Relaxed surfaces of Ga2Al5O12Ir (P-1)

Miller indices refer to the conventional cell with roughly a = 12.0 Å, b = 6.0 Å, c = 5.7 Å, alpha = 90.0°, beta = 103.5°, gamma = 90.0°. A slab's termination, or an adsorbate's site, needn't be the most stable one. Unless it was free, the lattice is the bulk crystal's, which may come from another functional.

A (100) slab (10 Al, 4 Ga, 2 Ir and 24 O atoms), relaxed in r2SCAN:
40
Lattice="5.711 0 0 -0.0005 5.9616 0 0 0 24.2983" pbc="T T F"
O 1.838 2.192 7.22
O 5.174 2.2 7.201
O 1.837 5.191 7.217
O 5.171 5.184 7.205
Al 0.645 0.711 7.483
Al 0.647 3.694 7.507
Ga 3.51 2.172 8.015
Ga 3.506 5.201 8.019
O 3.484 3.684 9.033
O 3.557 0.707 9.139
O 0.637 0.715 9.304
O 0.626 3.7 9.353
Al 0.702 2.191 10.272
Al 0.675 5.206 10.288
Al 3.47 0.707 11.022
O 2.238 2.105 11.111
Ir 3.512 3.722 11.062
O 2.231 5.305 11.087
O 4.848 2.109 11.175
O 4.871 5.299 11.252
O 3.644 0.625 13.046
O 3.667 3.815 13.123
O 0.574 0.62 13.211
Ir 5.003 2.203 13.237
O 0.566 3.819 13.187
Al 5.045 5.217 13.277
Al 2.129 0.719 14.01
Al 2.102 3.733 14.026
O 2.178 2.224 14.945
O 2.167 5.209 14.994
O 4.958 5.217 15.16
O 5.031 2.24 15.266
Ga 5.009 0.723 16.279
Ga 5.005 3.753 16.283
Al 2.157 2.23 16.791
Al 2.16 5.214 16.815
O 0.968 0.734 17.082
O 3.344 0.74 17.094
O 0.967 3.732 17.078
O 3.341 3.725 17.097
